Relaxed point defects in YBiO3 (R3c)

Each is one defect in a periodic cell, named by the atoms that it adds and removes. Nearby atoms may have rearranged, and its site needn't be the most stable one. Unless it was free, the lattice is the bulk crystal's, which may come from another functional.

O in place of one Bi atom (Bi11O37Y12, charge -1), loosely relaxed in r2SCAN:
60
Lattice="6.0547 -6.9914 -5.0092 -3.0274 8.7393 -5.0092 6.0547 6.9914 5.0092" pbc="T T T"
Y 3.096 1.757 -9.861
Y 3.059 5.204 -7.464
O 6.636 1.536 -5.838
O 4.093 4.091 -5.773
O 1.383 5.064 -5.785
O 3.677 6.856 -5.831
O 4.48 -0.274 -5.738
Y 3.008 -1.67 -4.969
Y 6.01 3.497 -4.992
Y 0.063 3.484 -4.882
Bi 6.065 -0.065 -4.29
Bi 3.091 5.371 -4.272
O 5.456 -5.018 -3.915
O 7.81 6.801 -3.939
O -1.013 8.571 -3.768
O 8.04 3.537 -3.509
O -1.13 5.181 -3.461
O 2.352 10.233 -3.362
O 8.039 -2.957 -3.327
O 4.686 -1.913 -3.269
O 2.364 -0.183 -3.302
O 8.609 -0.188 -3.316
O 5.168 2.215 -3.314
O 5.44 5.034 -3.253
O 1.913 7.429 -3.333
O 4.598 8.409 -3.293
O 1.589 3.424 -3.203
O 8.134 7.861 -3.004
Y 3.059 1.807 -2.6
Y -0.166 7.046 -2.469
Y 9.086 1.794 -2.441
Y 6.089 7.06 -2.36
Bi 9.125 -1.731 -1.808
Bi 2.972 8.611 -1.797
Bi 3.079 -1.728 -1.741
Bi 5.896 3.572 -1.689
Bi 0.062 3.286 -1.515
O 1.395 1.573 -0.967
O 3.785 3.399 -1.015
O 4.114 0.56 -0.913
O 7.465 1.56 -0.88
O 4.107 10.843 -0.891
O 1.46 11.898 -0.928
O 3.684 13.676 -0.86
O 10.158 0.449 -0.847
O 9.687 3.325 -0.787
O 1.028 5.689 -0.847
O 4.367 6.762 -0.806
O 6.991 5.694 -0.711
O 6.528 8.518 -0.642
Y 6.138 0.069 -0.006
Y 3.013 5.228 0.005
Bi 3.082 12.067 0.503
Bi 3.122 1.627 0.712
Bi 9.313 1.808 0.723
Bi 6.001 7.008 0.819
O 4.681 4.907 1.635
O 8.164 3.956 1.73
O 5.101 9.234 1.84
Y 6.12 3.442 2.408

O in place of one Bi atom (Bi11O37Y12, charge -3), loosely relaxed in r2SCAN:
60
Lattice="6.0547 -6.9914 -5.0092 -3.0274 8.7393 -5.0092 6.0547 6.9914 5.0092" pbc="T T T"
Y 3.071 1.773 -9.896
Y 3.042 5.22 -7.466
O 7.483 4.878 -5.907
O 4.503 -0.314 -5.75
O 6.663 1.515 -5.829
O 4.055 4.063 -5.775
O 1.377 5.066 -5.84
O 3.69 6.832 -5.779
Y 0.044 3.512 -4.961
Y 6.002 3.458 -5.007
Y 3.107 8.79 -4.965
Y 3.002 -1.662 -4.945
Bi 6.069 -0.079 -4.272
Bi 3.083 5.302 -4.267
O 7.478 6.979 -4.207
O 5.409 -5.021 -3.856
O -1.062 8.498 -3.733
O 7.704 3.326 -3.404
O 8.054 -2.99 -3.279
O 4.694 -1.896 -3.268
O 2.366 -0.206 -3.286
O 8.575 -0.218 -3.324
O 5.08 2.169 -3.331
O 1.631 3.286 -3.294
O -0.582 5.022 -3.278
O 5.361 5.012 -3.281
O 1.972 7.459 -3.277
O 4.617 8.449 -3.259
O 2.434 10.244 -3.31
O 8.01 7.879 -3.134
Y 3.038 1.769 -2.533
Y 9.037 1.776 -2.499
Y -0.091 7.033 -2.459
Y 3.09 12.202 -2.508
Y 6.072 7.032 -2.406
Bi 9.141 -1.734 -1.777
Bi 5.994 3.484 -1.771
Bi 3.006 8.691 -1.761
Bi 3.015 -1.729 -1.718
Bi -0.005 3.5 -1.742
O 3.741 3.324 -0.955
O 4.125 0.49 -0.854
O 10.153 0.522 -0.913
O 1.455 1.519 -0.892
O 7.416 1.522 -0.923
O 3.683 13.758 -0.885
O 9.637 3.363 -0.845
O 1.057 5.657 -0.796
O 7.026 5.705 -0.755
O 4.365 6.728 -0.784
O 4.082 10.933 -0.815
O 6.503 8.512 -0.696
Y 3.04 5.165 0.036
Bi 3.039 1.604 0.695
Bi 9.319 1.82 0.688
Bi 2.976 12.168 0.665
Bi 5.976 7.034 0.772
O 8.158 3.945 1.731
O 4.68 4.917 1.676
O 5.016 9.231 1.719

O in place of one Bi atom (Bi11O37Y12, charge -5), loosely relaxed in r2SCAN:
60
Lattice="6.0547 -6.9914 -5.0092 -3.0274 8.7393 -5.0092 6.0547 6.9914 5.0092" pbc="T T T"
Y 3.006 1.676 -9.582
O 2.156 3.469 -8.548
Y 3.039 5.157 -7.441
O 7.268 4.936 -6.133
O 6.656 1.547 -5.776
O 3.678 6.804 -5.784
O 4.028 4.065 -5.723
O 1.379 5.111 -5.739
O 4.607 -0.296 -5.606
Y 3.042 -1.605 -4.985
Y 0 3.522 -4.999
Y 6.003 3.507 -5.001
O 7.245 7.103 -4.533
Bi 6.223 0.009 -4.226
Bi 3.038 5.375 -4.224
Bi 8.997 5.434 -4.169
O 8.58 -0.05 -3.552
O -1.049 8.744 -3.599
O 7.926 -3.193 -3.528
O 1.907 7.472 -3.354
O 2.584 10.248 -3.377
O 2.397 -0.175 -3.311
O 5.023 2.22 -3.331
O 1.591 3.338 -3.282
O 7.63 3.298 -3.335
O -0.711 5.09 -3.306
O 5.481 5.061 -3.266
O 4.696 8.352 -3.323
O 4.681 -1.979 -3.23
O 8.983 7.048 -2.768
Y 9.065 1.794 -2.552
Y 3.009 1.799 -2.517
Y 6.353 7.033 -2.494
Y -0.23 7.122 -2.417
Y 3.108 12.175 -2.443
Bi 3.07 -1.672 -1.758
Bi 5.989 3.507 -1.784
Bi 0.005 3.561 -1.758
Bi 3.158 8.69 -1.822
Bi 9.345 -1.736 -1.502
O 7.423 1.444 -0.979
O 3.687 3.401 -1.006
O 4.172 10.766 -1.045
O 4.107 0.495 -0.949
O 10.171 0.567 -0.947
O 1.09 5.713 -0.855
O 4.456 6.694 -0.864
O 1.39 1.571 -0.823
O 9.631 3.384 -0.839
O 6.583 8.533 -0.775
O 3.691 13.758 -0.776
O 7.046 5.694 -0.748
Y 6.055 0.029 -0.006
Y 3.032 5.227 0.099
Bi 9.149 1.829 0.643
Bi 2.99 1.807 0.699
Bi 5.97 7.019 0.7
O 8.116 4.013 1.693
O 4.731 5.001 1.724
O 5.032 9.287 1.68

O in place of one Bi atom (Bi11O37Y12, charge +2, atomic moments summing to 0.9 μB), loosely relaxed in r2SCAN:
60
Lattice="6.0547 -6.9914 -5.0092 -3.0274 8.7393 -5.0092 6.0547 6.9914 5.0092" pbc="T T T"
Y 3.085 1.834 -9.907
O 1.964 3.581 -8.663
Y 2.969 5.162 -7.465
O 2.18 1.543 -6.694
O 6.709 1.52 -5.956
O 7.404 4.822 -5.955
O 3.831 6.867 -5.882
O 4.506 -0.351 -5.769
O 3.933 4.022 -5.794
O 1.381 5.214 -5.752
Y 5.909 3.42 -5.087
Y 3.023 -1.736 -4.994
Y -0.008 3.628 -4.975
Y 3.096 8.743 -4.951
Bi 8.911 5.12 -4.368
Bi 6.064 -0.137 -4.293
Bi 3.01 5.188 -4.227
O -1.097 8.565 -3.706
O 7.713 3.169 -3.518
O 5.089 8.813 -3.511
O 8.049 -3.112 -3.367
O 8.588 -0.316 -3.363
O 5.044 2.121 -3.387
O 1.66 3.358 -3.399
O 5.488 5.018 -3.401
O 2.258 -0.354 -3.296
O -0.699 5.013 -3.349
O 2.091 7.442 -3.3
O 2.378 10.202 -3.31
O 4.653 -1.867 -3.226
O 8.101 7.802 -2.822
Y 9.123 1.713 -2.627
Y 2.986 1.757 -2.601
Y 5.87 6.93 -2.478
Y -0.131 6.997 -2.516
Y 3.067 12.174 -2.495
Bi 6.036 3.405 -1.878
Bi 8.94 -1.8 -1.771
Bi -0.038 3.499 -1.8
Bi 2.722 8.749 -1.666
Bi 3.146 -1.577 -1.641
O 7.016 8.639 -1.051
O 4.108 0.328 -0.952
O 3.742 3.264 -1.05
O 9.673 3.287 -0.953
O 1.391 1.545 -0.908
O 7.457 1.523 -0.916
O 1.051 5.648 -0.867
O 7.052 5.781 -0.853
O 4.403 6.827 -0.883
O 10.065 0.424 -0.848
O 3.359 13.81 -0.799
O 4.007 10.976 -0.743
Y 3.047 5.145 -0.053
Bi 9.093 1.766 0.548
Bi 3.023 1.663 0.672
Bi 5.971 6.727 0.827
O 4.915 4.921 1.375
O 8.161 3.445 1.5
O 5.107 9.182 1.602

O in place of one Bi atom (Bi11O37Y12, charge -2, atomic moments summing to 0.9 μB), loosely relaxed in r2SCAN:
60
Lattice="6.0547 -6.9914 -5.0092 -3.0274 8.7393 -5.0092 6.0547 6.9914 5.0092" pbc="T T T"
Y 3.044 5.204 -7.473
O 6.635 1.52 -5.857
O 7.496 4.9 -5.896
O 4.48 -0.322 -5.77
O 4.066 4.072 -5.775
O 1.381 5.059 -5.831
O 3.689 6.843 -5.812
Y 6.01 3.471 -5.008
Y 2.995 -1.678 -4.944
Y 0.073 3.483 -4.947
Y -2.936 8.803 -4.94
Bi 6.053 -0.077 -4.297
Bi 3.091 5.326 -4.277
O 7.597 6.981 -4.051
O 5.415 -5.026 -3.88
O -1.079 8.527 -3.741
O 7.801 3.345 -3.443
O 8.059 -3.013 -3.296
O 4.693 -1.905 -3.276
O 2.365 -0.197 -3.286
O 8.555 -0.244 -3.31
O 5.11 2.179 -3.334
O 1.623 3.357 -3.271
O -0.739 5.018 -3.312
O 5.39 5.021 -3.276
O 1.929 7.46 -3.315
O 4.591 8.422 -3.263
O 2.41 10.251 -3.322
O 7.924 8.027 -3.141
Y 3.044 1.791 -2.555
Y 9.054 1.745 -2.485
Y -0.126 7.038 -2.482
Y 3.083 12.209 -2.513
Y 6.014 7.026 -2.344
Bi 9.12 -1.761 -1.78
Bi 5.99 3.495 -1.756
Bi 2.953 8.671 -1.782
Bi 3.047 -1.736 -1.721
Bi -0.017 3.477 -1.703
O 3.788 3.335 -0.96
O 4.117 0.508 -0.879
O 10.146 0.469 -0.889
O 7.424 1.532 -0.916
O 1.443 1.581 -0.919
O 3.699 13.729 -0.857
O 9.648 3.338 -0.837
O 1.047 5.662 -0.83
O 4.355 6.743 -0.762
O 4.089 10.889 -0.811
O 7.016 5.693 -0.743
O 6.527 8.487 -0.66
Y 6.129 0.055 0.024
Y 3.03 5.172 0.026
Bi 3.042 12.088 0.641
Bi 3.072 1.621 0.697
Bi 9.314 1.804 0.696
Bi 5.992 7.015 0.82
O 8.159 3.939 1.74
O 4.674 4.913 1.673
O 5.051 9.198 1.75

O in place of one Bi atom (Bi11O37Y12, charge -4, atomic moments summing to 0.9 μB), loosely relaxed in r2SCAN:
60
Lattice="6.0547 -6.9914 -5.0092 -3.0274 8.7393 -5.0092 6.0547 6.9914 5.0092" pbc="T T T"
Y 3.011 1.697 -9.665
O 2.219 3.545 -8.637
Y 3.061 5.182 -7.444
O 6.684 1.521 -5.789
O 1.402 5.12 -5.767
O 3.708 6.812 -5.763
O 4.551 -0.3 -5.714
O 4.043 4.05 -5.742
Y 3.022 -1.622 -4.969
Y 6.014 3.478 -5.018
Y 0.028 3.553 -4.994
O 7.274 7.187 -4.473
Bi 9.013 5.309 -4.323
Bi 6.139 -0.036 -4.25
Bi 3.106 5.339 -4.236
O -1.038 8.617 -3.646
O 8.039 -3.128 -3.365
O 8.54 -0.166 -3.415
O 7.642 3.306 -3.382
O 2.409 -0.183 -3.293
O 5.019 2.225 -3.333
O 1.577 3.308 -3.278
O -0.689 5.083 -3.305
O 5.446 5.064 -3.288
O 1.981 7.473 -3.286
O 4.681 8.397 -3.298
O 2.561 10.255 -3.349
O 4.708 -1.94 -3.25
O 8.681 7.189 -2.861
Y 9.029 1.776 -2.561
Y 3.006 1.795 -2.501
Y 6.301 7.046 -2.485
Y 3.12 12.207 -2.507
Y -0.108 7.077 -2.44
Bi -0.044 3.521 -1.768
Bi 5.991 3.506 -1.796
Bi 3.134 8.686 -1.795
Bi 3.073 -1.687 -1.74
Bi 9.315 -1.712 -1.591
O 10.182 0.58 -0.994
O 7.407 1.482 -0.975
O 3.713 3.361 -0.956
O 1.335 11.919 -1.023
O 4.112 0.485 -0.897
O 9.619 3.382 -0.861
O 4.114 10.937 -0.9
O 1.401 1.562 -0.813
O 1.064 5.672 -0.808
O 4.408 6.715 -0.824
O 6.53 8.557 -0.776
O 3.681 13.77 -0.826
O 7.028 5.709 -0.73
Y 6.098 0.041 0.015
Y 3.025 5.193 0.1
Bi 9.204 1.826 0.635
Bi 3.01 1.714 0.714
Bi 5.966 7.059 0.71
O 8.164 3.975 1.702
O 4.721 5.007 1.727
O 4.991 9.289 1.656

Y in place of one O atom (Bi12O35Y13, charge +1), loosely relaxed in r2SCAN:
60
Lattice="6.0547 -6.9914 -5.0092 -3.0274 8.7393 -5.0092 6.0547 6.9914 5.0092" pbc="T T T"
Bi 2.705 1.885 -7.006
O 1.128 4.698 -6.495
O 3.79 6.915 -5.968
O 3.985 4.007 -5.857
O 6.726 1.533 -5.824
O 7.463 4.975 -5.784
O 4.426 -0.157 -5.688
Y -2.769 8.48 -5.167
Y 6.027 3.467 -5.008
Y 3.057 8.735 -4.96
Y 0.168 3.498 -4.811
Bi 6.011 -0.033 -4.2
Bi 3.181 5.107 -4.15
O 2.028 3.292 -3.57
O 8.091 7.299 -3.501
O 4.679 -1.914 -3.367
O 7.657 3.283 -3.406
O 5.206 4.975 -3.429
O -0.48 5.111 -3.381
O 4.643 8.287 -3.407
O -1.408 8.57 -3.4
O 8.572 -0.152 -3.318
O 5.059 2.115 -3.317
O 1.877 7.526 -3.271
O 8.246 -2.995 -3.211
O 2.209 -0.316 -3.224
O 2.847 10.284 -3.244
Y 5.171 10.284 -2.737
Y 6.057 6.863 -2.563
Y 3.016 1.626 -2.492
Y 6.218 -3.285 -2.396
Y 9.09 1.843 -2.4
Y -0.142 7.055 -2.418
Bi 3.041 -1.99 -1.786
Bi 9.048 -1.544 -1.731
Bi 6.071 3.234 -1.724
Bi -0.17 3.635 -1.669
Bi 2.835 8.493 -1.633
O 9.778 3.805 -1.387
O 6.426 8.815 -1.303
O 7.266 1.513 -1.063
O 10.477 0.595 -0.969
O 4.318 6.701 -0.91
O 4.089 0.437 -0.783
O 1.502 1.478 -0.789
O 3.715 3.232 -0.797
O 0.993 5.678 -0.767
O 7.03 5.824 -0.812
O 4.199 10.878 -0.831
O 3.791 13.556 -0.845
Y 3.011 5.173 0.034
Y 9.008 5.334 0.032
Bi 3.05 1.652 0.688
Bi 10.556 2.064 0.694
Bi 5.91 6.951 0.721
Bi 3.064 12.06 0.778
O 4.786 5.223 1.63
O 7.999 3.83 1.719
O 5.101 9.226 1.673
Y 5.877 3.587 2.564

Y in place of one O atom (Bi12O35Y13, charge +3), loosely relaxed in r2SCAN:
60
Lattice="6.0547 -6.9914 -5.0092 -3.0274 8.7393 -5.0092 6.0547 6.9914 5.0092" pbc="T T T"
Y 3.087 5.321 -7.402
Bi 2.866 1.971 -6.928
O 1.18 4.737 -6.11
O 7.464 5.061 -5.889
O 6.775 1.484 -5.821
O 3.974 3.911 -5.832
O 3.601 6.734 -5.751
O 4.536 -0.323 -5.749
Y 6.035 3.459 -5.098
Y 2.996 -1.673 -5.016
Y 3.055 8.754 -4.936
Y 0.136 3.547 -4.466
Bi 8.996 5.312 -4.305
Bi 6.026 -0.081 -4.209
Bi 3.192 5.242 -4.169
O 8.007 7.412 -3.627
O 8.489 -0.253 -3.508
O 7.662 3.418 -3.529
O 4.722 -2.036 -3.397
O 5.288 5.054 -3.41
O -1.38 8.533 -3.41
O 8.114 -3.054 -3.318
O 2.414 -0.283 -3.254
O 5.068 2.201 -3.345
O 4.786 8.677 -3.291
O 2.479 10.236 -3.275
O 2.096 7.376 -3.248
O -0.647 5.008 -3.074
Y 9.056 1.797 -2.997
O 1.689 3.36 -2.943
Y 6.098 6.981 -2.55
Y 3.078 1.695 -2.389
Y -0.067 7.041 -2.433
Y 5.737 10.47 -2.261
Bi 9.124 -1.633 -1.89
Bi 3.06 -1.803 -1.77
Bi 6.088 3.452 -1.847
Bi 2.938 8.648 -1.705
Bi 0.073 3.684 -1.41
O 10.337 0.488 -1.279
O 7.489 1.367 -1.169
O 9.582 3.404 -1.218
O 6.602 8.764 -0.997
O 7.098 5.75 -0.948
O 4.414 6.758 -0.908
O 3.773 13.739 -0.941
O 3.889 3.197 -0.753
O 1.039 5.576 -0.782
O 4.21 10.942 -0.835
O 4.05 0.371 -0.748
O 1.452 1.617 -0.688
Y 0.147 -0.096 -0.126
Y 3.108 5.163 -0.055
Bi 9.263 1.743 0
Bi 5.978 7.023 0.669
Bi 3.074 1.701 0.804
O 5.041 8.979 1.454
O 4.716 5.129 1.639
O 8.151 3.728 1.712
Y 6.001 3.537 2.478

Y in place of one O atom (Bi12O35Y13, charge +5), loosely relaxed in r2SCAN:
60
Lattice="6.0547 -6.9914 -5.0092 -3.0274 8.7393 -5.0092 6.0547 6.9914 5.0092" pbc="T T T"
O 4.407 1.41 -8.223
Bi 3.127 1.716 -6.507
O 1.332 4.553 -6.199
O 4.074 3.778 -6.035
O 6.748 1.477 -5.908
O 4.417 -0.133 -5.756
O 3.619 6.702 -5.793
Y 6.151 3.489 -5.196
Y 3.06 -1.737 -5
Y -2.988 8.692 -5.037
Y 2.916 8.692 -4.98
Y 0.279 3.58 -4.415
Bi 6.108 -0.067 -4.262
Bi 3.343 5.22 -4.204
O 8.553 -0.263 -3.6
O 7.763 3.307 -3.607
O 5.448 5.162 -3.585
O 8.112 -3.1 -3.421
O 4.749 -1.993 -3.441
O 5.004 2.308 -3.368
O 2.123 7.248 -3.287
O 4.68 8.664 -3.303
O 2.385 10.184 -3.301
O 2.339 -0.3 -3.234
O 7.67 8.881 -3.244
O -0.768 5.002 -3.139
Y 9.225 1.751 -3.023
O 1.753 3.461 -2.793
Y 6.095 7.07 -2.563
Y -0.044 6.963 -2.468
Y 6.127 -3.368 -2.423
Y 3.065 1.691 -2.312
Y 5.897 10.337 -2.246
Bi 9.189 -1.679 -1.993
Bi 6.185 3.408 -1.965
Bi 2.981 -1.794 -1.77
Bi 2.941 8.575 -1.763
Bi -0.016 3.494 -1.414
O 7.288 1.36 -1.288
O 10.197 0.443 -1.234
O 9.447 3.349 -1.232
O 7.309 6.041 -0.998
O 4.464 6.656 -1.034
O 1.506 12.019 -0.941
O 3.754 13.786 -0.913
O 0.94 5.609 -0.802
O 6.399 8.733 -0.773
O 3.89 0.27 -0.713
O 3.908 3.079 -0.666
O 4.271 10.928 -0.738
O 1.312 1.641 -0.573
Y 3.073 5.124 -0.172
Bi 8.969 1.689 -0.036
Bi 6.056 6.994 0.624
Bi 3.133 12.15 0.631
Bi 3.071 1.783 0.884
O 4.713 5.015 1.546
O 8.174 3.66 1.707
O 5.3 9.104 1.838
Y 6.027 3.495 2.419

Y in place of one O atom (Bi12O35Y13, charge +2, atomic moments summing to 0.7 μB), loosely relaxed in r2SCAN:
60
Lattice="6.0547 -6.9914 -5.0092 -3.0274 8.7393 -5.0092 6.0547 6.9914 5.0092" pbc="T T T"
Y 3.129 5.313 -7.384
Bi 2.875 1.804 -6.873
O 1.026 4.569 -6.616
O 4.385 -0.141 -5.787
O 6.735 1.49 -5.797
O 3.954 3.921 -5.762
O 7.458 5.035 -5.817
O 3.555 6.723 -5.794
Y 6.056 3.475 -5.016
Y 3.076 8.739 -4.967
Y 0.177 3.54 -4.826
Bi 6.019 -0.053 -4.237
Bi 3.251 5.207 -4.102
O 5.284 5.042 -3.471
O 8.101 7.457 -3.481
O 4.689 -2.07 -3.447
O 8.451 -0.17 -3.379
O 7.712 3.332 -3.425
O 4.658 8.333 -3.366
O 5.083 2.162 -3.323
O 1.826 3.283 -3.335
O -0.534 5.08 -3.339
O 1.937 7.49 -3.251
O -1.411 8.609 -3.32
O 2.857 10.313 -3.25
O 8.158 -3.005 -3.216
O 2.369 -0.308 -3.245
Y 5.163 10.34 -2.696
Y 6.119 6.907 -2.588
Y 3.068 1.643 -2.468
Y 9.082 1.804 -2.5
Y -0.098 7.036 -2.453
Bi 3.058 -1.967 -1.841
Bi 9.075 -1.557 -1.789
Bi 6.111 3.257 -1.73
Bi 0.036 3.583 -1.732
Bi 2.879 8.493 -1.634
O 7.247 1.485 -1.142
O 9.83 3.557 -1.14
O 6.405 8.709 -1.124
O 10.442 0.544 -1.042
O 7.051 5.834 -0.857
O 4.312 6.708 -0.907
O 3.791 13.645 -0.872
O 1.532 1.519 -0.761
O 3.782 3.24 -0.76
O 0.974 5.649 -0.806
O 4.174 10.942 -0.815
O 4.097 0.434 -0.75
Y 0.244 -0.181 -0.131
Y 2.999 5.167 0.024
Y 9.001 5.339 0.005
Bi 10.39 2.136 0.513
Bi 5.912 7.093 0.626
Bi 3.097 1.689 0.717
Bi 3.074 12.115 0.724
O 5.077 9.212 1.618
O 7.975 3.853 1.684
O 4.659 5.253 1.692
Y 5.872 3.652 2.523

Y in place of one O atom (Bi12O35Y13, charge +4, atomic moments summing to 0.6 μB), relaxed in r2SCAN:
60
Lattice="6.0547 -6.9914 -5.0092 -3.0274 8.7393 -5.0092 6.0547 6.9914 5.0092" pbc="T T T"
Y 3.059 5.302 -7.429
Bi 3.057 1.654 -6.779
O 1.185 4.652 -6.209
O 4.321 -0.101 -5.862
O 6.749 1.476 -5.852
O 4.029 3.917 -5.855
O 7.479 5.107 -5.893
O 3.572 6.732 -5.793
Y 6.087 3.489 -5.118
Y 3.056 8.762 -4.944
Y 0.232 3.529 -4.466
Bi 6.029 -0.038 -4.229
Bi 3.271 5.221 -4.205
O 7.727 3.4 -3.555
O 4.737 -2.016 -3.466
O 8.372 -0.247 -3.531
O 8.055 7.587 -3.464
O 8.089 -3.074 -3.36
O 5.082 2.224 -3.351
O 5.345 5.069 -3.436
O 2.427 -0.278 -3.257
O 2.094 7.38 -3.26
O -1.409 8.54 -3.333
O 4.773 8.661 -3.296
O 2.51 10.264 -3.264
O -0.672 4.987 -3.108
Y 9.085 1.773 -2.978
O 1.731 3.38 -2.911
Y -0.016 6.995 -2.48
Y 6.096 7.001 -2.539
Y 3.098 1.696 -2.361
Y 5.644 10.464 -2.235
Bi 9.075 -1.655 -1.906
Bi 6.116 3.455 -1.858
Bi 3.067 -1.788 -1.788
Bi 2.917 8.635 -1.714
Bi 0.027 3.6 -1.432
O 10.315 0.443 -1.264
O 7.495 1.385 -1.17
O 9.589 3.391 -1.208
O 7.116 5.773 -0.945
O 4.385 6.755 -0.905
O 6.555 8.728 -0.948
O 3.806 13.761 -0.943
O 0.915 5.587 -0.796
O 4.183 10.956 -0.756
O 4.043 0.37 -0.733
O 1.457 1.61 -0.657
O 3.913 3.201 -0.728
Y 0.147 -0.096 -0.117
Y 3.044 5.166 -0.088
Bi 9.276 1.73 0.025
Y 9.038 5.285 0
Bi 5.966 7.044 0.658
Bi 3.023 12.229 0.694
Bi 3.098 1.747 0.821
O 4.641 5.142 1.618
O 5.104 9.016 1.554
O 8.134 3.728 1.711
Y 5.968 3.598 2.456

Bi in place of one O atom (Bi13O35Y12, charge +1), loosely relaxed in r2SCAN:
60
Lattice="6.0547 -6.9914 -5.0092 -3.0274 8.7393 -5.0092 6.0547 6.9914 5.0092" pbc="T T T"
Bi 1.362 3.231 -7.714
Bi 3.482 1.694 -6.468
O 4.151 4.039 -5.957
O 1.375 5.031 -6.023
O 4.446 -0.363 -5.948
O 6.523 1.556 -5.942
O 7.485 5.162 -5.808
O 3.689 6.81 -5.769
Y 6.148 3.572 -5.089
Y 0.035 3.437 -4.917
Bi 6.159 0.039 -4.355
Bi 3.247 5.264 -4.256
O 8.037 -3.188 -3.625
O 8.449 -0.281 -3.485
O 4.938 2.291 -3.474
O 7.747 3.269 -3.522
O -0.675 5.006 -3.367
O 5.407 5.131 -3.449
O 2.049 7.347 -3.365
O 2.474 10.284 -3.397
O 4.678 -1.867 -3.349
O 2.32 -0.221 -3.343
O 4.622 8.418 -3.343
O -1.397 8.569 -3.287
O 1.618 3.344 -3.19
O 8.016 7.874 -3.228
Y 9.086 1.689 -2.614
Y 0.041 6.94 -2.581
Y 6.243 -3.166 -2.473
Y 3.003 1.735 -2.484
Y 6.107 7.022 -2.378
Y 2.983 12.206 -2.407
Bi 6.05 3.371 -1.906
Bi 9.243 -1.618 -1.78
Bi 3.091 8.595 -1.822
Bi 3.071 -1.748 -1.747
Bi -0.006 3.487 -1.735
O 7.066 1.318 -1.433
O 10.181 0.245 -1.102
O 9.327 3.266 -0.956
O 3.915 0.323 -0.878
O 3.778 3.194 -0.866
O 1.058 5.738 -0.9
O 4.367 6.809 -0.892
O 1.33 1.593 -0.782
O 7.039 5.651 -0.773
O 3.741 13.754 -0.773
O 4.015 10.898 -0.709
O 6.751 8.379 -0.522
Y 3.077 5.202 -0.074
Y 5.914 -0.013 -0.033
Y 9.07 5.255 0.007
Y 3.06 15.659 -0.031
Bi 8.31 2.033 0.552
Bi 2.983 1.85 0.746
Bi 3.103 12.15 0.793
Bi 6.138 6.901 0.859
O 8.023 3.961 1.683
O 4.628 4.897 1.653
O 5.085 9.187 1.764

Bi in place of one O atom (Bi13O35Y12, charge +3), loosely relaxed in r2SCAN:
60
Lattice="6.0547 -6.9914 -5.0092 -3.0274 8.7393 -5.0092 6.0547 6.9914 5.0092" pbc="T T T"
Bi 1.274 3.157 -7.644
Bi 3.497 1.578 -6.528
O 1.356 4.782 -6.085
O 4.147 3.945 -5.959
O 4.48 -0.337 -5.876
O 6.586 1.506 -5.904
O 7.428 5.18 -5.892
O 3.727 6.725 -5.804
Y 6.164 3.536 -5.119
Y 2.84 8.619 -5.078
Y -0.079 3.541 -4.795
Bi 6.171 0.008 -4.303
Bi 3.259 5.141 -4.269
Bi 9.084 5.222 -4.241
O 8.52 -0.217 -3.481
O 7.726 3.312 -3.511
O 5.365 5.083 -3.478
O 8.261 -3.015 -3.368
O 4.716 -1.999 -3.354
O 4.906 2.275 -3.438
O 4.624 8.43 -3.42
O 2.478 10.267 -3.444
O 2.343 -0.261 -3.256
O -0.774 5.03 -3.291
O 2.089 7.307 -3.348
O 8.054 7.784 -3.26
O -1.357 8.491 -3.316
O 1.579 3.347 -3.135
Y 9.095 1.761 -2.647
Y 6.306 -3.261 -2.476
Y 0.093 6.9 -2.535
Y 6.096 6.977 -2.523
Y 2.998 12.227 -2.453
Y 2.961 1.729 -2.426
Bi 6.015 3.339 -1.912
Bi 3.11 8.647 -1.87
Bi 2.996 -1.807 -1.801
Bi 9.207 -1.586 -1.786
Bi -0.029 3.467 -1.648
O 7.011 1.293 -1.44
O 9.343 3.282 -0.952
O 6.764 8.815 -1.024
O 4.462 6.833 -0.891
O 3.845 0.35 -0.779
O 10.005 0.524 -0.786
O 3.779 3.201 -0.79
O 1.053 5.653 -0.829
O 7.113 5.832 -0.836
O 3.719 13.793 -0.848
O 1.283 1.675 -0.659
O 3.97 10.947 -0.725
Y 3.099 5.233 -0.062
Y 9.078 5.23 0.023
Y 3.058 15.654 -0.026
Bi 8.313 1.872 0.4
Bi 3.067 1.783 0.787
Bi 6.059 6.895 0.756
O 4.828 5.187 1.645
O 8.012 3.942 1.657
O 5.11 9.139 1.768

Bi in place of one O atom (Bi13O35Y12, charge +5), loosely relaxed in r2SCAN:
60
Lattice="6.0547 -6.9914 -5.0092 -3.0274 8.7393 -5.0092 6.0547 6.9914 5.0092" pbc="T T T"
O 4.573 1.485 -8.316
Bi 1.641 2.744 -7.492
Bi 4.065 1.679 -6.222
O 1.481 4.691 -6.087
O 6.203 1.667 -6.012
O 4.23 3.987 -6.009
O 4.509 -0.422 -5.911
O 7.505 5.296 -5.889
O 3.69 6.78 -5.826
Y 6.242 3.719 -5.056
Y 2.9 8.687 -5.014
Y -0.089 3.576 -4.867
Bi 6.128 -0.168 -4.262
Bi 3.1 5.129 -4.3
O 7.75 7.834 -3.557
O 4.84 -1.96 -3.499
O 7.768 3.389 -3.481
O 8.276 -3.045 -3.398
O 8.443 -0.218 -3.443
O 4.938 2.238 -3.425
O 5.283 5.025 -3.417
O -0.747 5.056 -3.391
O 2.144 7.284 -3.361
O 2.296 10.271 -3.376
O 2.389 -0.327 -3.322
O 4.604 8.647 -3.336
O 1.63 3.321 -3.25
Y 9.112 1.78 -2.715
Y 0.126 6.865 -2.618
Y 5.959 6.947 -2.57
Y 6.324 -3.232 -2.467
Y 2.978 1.699 -2.45
Bi 5.952 3.425 -1.876
Bi 3.073 -1.783 -1.843
Bi 9.232 -1.554 -1.785
Bi 3.076 8.713 -1.821
Bi -0.001 3.383 -1.704
O 6.542 8.773 -1.105
O 10.163 0.503 -1.01
O 7.323 1.469 -1.005
O 9.564 3.265 -0.983
O 3.921 13.751 -0.954
O 1.095 5.763 -0.871
O 7.027 5.781 -0.909
O 4.41 6.882 -0.864
O 3.868 0.285 -0.813
O 1.253 1.648 -0.764
O 3.787 3.195 -0.807
O 3.929 10.899 -0.765
Y 3.085 5.24 -0.055
Y 9.02 5.213 -0.066
Bi 8.815 1.832 0.445
Bi 6.027 6.909 0.725
Bi 3.097 12.238 0.75
Bi 3.068 1.788 0.798
O 8.087 3.755 1.5
O 4.841 5.215 1.629
O 5.126 9.156 1.694
Y 6.076 3.48 2.488
Y 6.152 6.836 4.85
